Relaxed structures: Fm-3m YH2(111) on R-3m Bi2Se3(0001)

4 cells of YH2(111) on 3 of Bi2Se3(0001), with [1-10] along [10-10]; the film is strained by −2.2% and −2.2% in the plane and +0.9% along its normal. The learned potential PET-MAD placed the film on the substrate, for up to three pairs of terminations. DFT then relaxed up to 6 Å on each side of the interface, with the rest of the substrate held and the rest of the film rigid, and the same atoms of each slab alone.

The interface (18 Bi, 32 H, 27 Se and 16 Y atoms), relaxed in r2SCAN+rVV10:
93
Lattice="0 7.1838 0 -6.2213 -3.5919 0 0 0 53.76" pbc="T T F"
Se -6.213 -3.585 7.292
Se -4.139 0.007 7.292
Se -2.066 3.599 7.292
Bi -4.141 -2.388 8.831
Bi -6.215 1.204 8.831
Bi -2.067 1.204 8.831
Se -6.216 -1.194 10.767
Se -2.069 -1.194 10.767
Se -4.143 2.398 10.767
Bi -4.148 0 12.687
Bi 0 0 12.687
Bi -2.074 3.592 12.687
Se -4.148 -2.395 14.245
Se -2.074 1.197 14.245
Se 0 4.789 14.245
Se -2.074 -1.197 16.992
Se -4.148 2.395 16.992
Se 0 2.395 16.992
Bi -4.148 0 18.551
Bi 0 0 18.551
Bi -2.074 3.592 18.551
Se -4.148 -2.395 20.486
Se -2.074 1.197 20.486
Se 0 4.789 20.486
Bi -2.074 -1.197 22.422
Bi -4.148 2.395 22.422
Bi 0 2.395 22.422
Se -4.148 0 23.98
Se 0 0 23.98
Se -2.074 3.592 23.98
Se -4.148 -2.395 26.727
Se -2.074 1.197 26.727
Se 0 4.789 26.727
Bi -2.074 -1.197 28.286
Bi -4.148 2.395 28.286
Bi 0 2.395 28.286
Se -4.054 0.009 30.244
Se -0.067 0.008 30.25
Se -2.063 3.611 30.267
Bi -4.516 -2.114 32.141
Bi -6.125 0.879 32.13
Bi -1.941 1.243 32.186
Se -2.12 5.923 33.57
Se -4.243 2.273 34.019
Se -0.156 2.211 34.727
H -3.229 0.427 36.011
H -3.221 4.071 35.986
H -0.157 5.843 35.988
Y -5.295 0.497 36.505
Y -2.254 2.241 36.542
Y -5.287 4.006 36.533
Y -2.202 5.845 36.5
H -4.243 -1.341 37.26
H -1.184 0.417 37.279
H -4.284 2.241 37.32
H -1.184 4.077 37.262
H -0.136 2.244 37.93
H -5.279 0.51 38.733
H -5.284 3.995 38.748
H -2.26 2.253 38.751
H -2.197 5.85 38.752
Y -4.287 -1.339 39.502
Y -1.154 0.471 39.511
Y -4.273 2.256 39.542
Y -1.156 4.037 39.504
H -3.234 0.444 40.296
H -0.125 2.256 40.342
H -3.23 4.061 40.297
H -0.14 5.843 40.296
H -4.27 -1.329 41.757
H -1.159 0.467 41.757
H -4.27 2.262 41.757
H -1.159 4.059 41.757
Y -3.233 0.465 42.529
Y -0.122 2.261 42.529
Y -3.233 4.057 42.529
Y -0.122 5.853 42.529
H -5.305 0.468 43.332
H -2.195 2.264 43.332
H -5.305 4.06 43.332
H -2.195 5.856 43.332
H -3.233 0.469 44.81
H -0.122 2.265 44.81
H -3.233 4.061 44.81
H -0.122 5.857 44.81
Y -5.302 0.467 45.523
Y -2.191 2.263 45.523
Y -5.302 4.059 45.523
Y -2.191 5.855 45.523
H -4.26 -1.322 46.483
H -1.149 0.474 46.483
H -4.26 2.269 46.483
H -1.149 4.065 46.483

The strained slab of Fm-3m YH2(111) alone (32 H and 16 Y atoms), relaxed in r2SCAN+rVV10:
48
Lattice="0 7.1838 0 -6.2213 -3.5919 0 0 0 24" pbc="T T F"
H -3.209 0.525 6.575
H -0.098 2.321 6.575
H -3.209 4.117 6.575
H -0.098 5.912 6.575
Y -5.283 0.524 7.551
Y -2.172 2.32 7.551
Y -5.283 4.116 7.551
Y -2.172 5.912 7.551
H -4.245 -1.271 8.215
H -1.135 0.525 8.215
H -4.245 2.321 8.215
H -1.135 4.117 8.215
H -5.283 0.525 9.709
H -2.172 2.321 9.709
H -5.283 4.117 9.709
H -2.172 5.913 9.709
Y -4.246 -1.271 10.488
Y -1.135 0.525 10.488
Y -4.246 2.321 10.488
Y -1.135 4.117 10.488
H -3.211 0.523 11.283
H -0.1 2.319 11.283
H -3.211 4.115 11.283
H -0.1 5.91 11.283
H -4.246 -1.268 12.729
H -1.135 0.528 12.729
H -4.246 2.323 12.729
H -1.135 4.119 12.729
Y -3.209 0.526 13.501
Y -0.098 2.322 13.501
Y -3.209 4.118 13.501
Y -0.098 5.914 13.501
H -5.281 0.529 14.303
H -2.171 2.325 14.303
H -5.281 4.121 14.303
H -2.171 5.917 14.303
H -3.209 0.53 15.782
H -0.098 2.326 15.782
H -3.209 4.122 15.782
H -0.098 5.918 15.782
Y -5.278 0.528 16.495
Y -2.167 2.325 16.495
Y -5.278 4.12 16.495
Y -2.167 5.916 16.495
H -4.236 -1.261 17.455
H -1.125 0.535 17.455
H -4.236 2.33 17.455
H -1.125 4.127 17.455
